Relaxed surfaces of CoFe3Y2Si4 (P4/nmm)

Miller indices refer to the conventional cell with roughly a = 3.9 Å, c = 20.5 Å. A slab's termination, or an adsorbate's site, needn't be the most stable one. Unless it was free, the lattice is the bulk crystal's, which may come from another functional.

A (001) slab (2 Co, 6 Fe, 8 Si and 4 Y atoms, net moment 15.6 μB), relaxed in r2SCAN with the first 10 atoms held:
20
Lattice="3.8582 0 0 0 3.8582 0 0 0 34.59" pbc="T T F"
Si 1.929 0 12.451
Fe 0 0 13.869
Fe 1.929 1.929 13.869
Si 0 1.929 15.278
Y 1.929 0 16.476
Si 0 1.929 17.67
Fe 0 0 19.09
Fe 1.929 1.929 19.09
Si 1.929 0 20.51
Y 0 1.929 21.704
Si 0 1.929 7.801
Co 0 0 8.867
Co 1.929 1.929 8.867
Si 1.929 0 10.004
Y 0 1.929 11.268
Si 1.929 0 22.904
Fe 0 0 24.339
Fe 1.929 1.929 24.339
Si 0 1.929 25.849
Y 1.929 0 26.713

A (106) slab (10 Co, 30 Fe, 40 Si and 20 Y atoms, net moment 76.3 μB), relaxed in r2SCAN:
100
Lattice="3.8582 0 0 0 30.9373 0 0 0 26.9536" pbc="T T F"
Co 1.929 17.89 7.841
Si 0 23.133 7.837
Si 0 7.738 8.026
Fe 0 25.417 7.998
Si 1.929 30.906 7.961
Fe 1.929 2.253 8.13
Fe 0 10.025 8.172
Si 1.929 15.701 8.157
Y 1.929 21.043 8.202
Y 0 28.818 8.326
Y 1.929 5.653 8.441
Y 0 13.484 8.538
Si 0 18.786 8.509
Si 1.929 26.581 8.603
Si 0 3.42 8.729
Si 1.929 11.205 8.72
Co 0 16.494 8.963
Fe 1.929 24.125 8.976
Fe 0 0.96 9.101
Fe 1.929 8.733 9.145
Fe 0 22.785 10.208
Co 1.929 15.015 10.278
Si 0 20.385 10.344
Fe 1.929 30.56 10.335
Fe 0 7.4 10.398
Si 1.929 28.163 10.461
Si 0 5.008 10.59
Si 1.929 12.789 10.663
Y 1.929 18.109 10.742
Y 0 25.929 10.892
Y 1.929 2.776 11.018
Y 0 10.546 11.045
Si 0 15.822 11.122
Si 1.929 23.692 11.289
Si 0 0.543 11.417
Fe 1.929 21.319 11.398
Si 1.929 8.31 11.464
Co 0 13.585 11.52
Fe 0 29.108 11.521
Fe 1.929 5.946 11.653
Fe 0 19.853 12.684
Co 1.929 12.163 12.83
Fe 1.929 27.657 12.802
Fe 0 4.505 12.94
Si 0 17.472 12.942
Si 1.929 25.278 13.087
Si 0 2.128 13.215
Si 1.929 9.945 13.265
Y 1.929 15.218 13.326
Y 0 23.025 13.413
Y 1.929 30.812 13.541
Y 0 7.682 13.628
Si 0 12.955 13.689
Si 1.929 20.771 13.738
Si 0 28.56 13.867
Si 1.929 5.427 14.012
Fe 1.929 18.394 14.014
Co 0 10.737 14.124
Fe 0 26.18 14.152
Fe 1.929 3.047 14.27
Fe 0 16.954 15.3
Co 1.929 9.315 15.433
Fe 1.929 24.729 15.432
Si 0 14.59 15.49
Si 1.929 22.357 15.536
Fe 0 1.58 15.555
Si 0 30.145 15.664
Si 1.929 7.078 15.832
Y 1.929 12.353 15.908
Y 0 20.124 15.935
Y 1.929 27.908 16.062
Y 0 4.791 16.212
Si 0 10.111 16.291
Si 1.929 17.892 16.363
Si 0 25.674 16.493
Si 1.929 2.515 16.61
Fe 1.929 15.5 16.555
Fe 0 23.277 16.619
Fe 1.929 0.115 16.745
Co 0 7.885 16.675
Fe 0 14.167 17.809
Fe 1.929 21.94 17.853
Co 1.929 6.406 17.991
Fe 0 29.712 17.978
Si 0 11.695 18.234
Si 1.929 19.48 18.225
Si 1.929 4.114 18.445
Y 1.929 9.416 18.415
Si 0 27.257 18.35
Y 0 17.246 18.513
Y 1.929 25.019 18.627
Y 0 1.856 18.752
Si 0 7.199 18.796
Fe 1.929 12.875 18.781
Fe 0 20.647 18.824
Si 1.929 15.162 18.928
Si 0 22.931 18.992
Fe 1.929 28.42 18.956
Co 0 5.01 19.113
Si 1.929 30.704 19.117
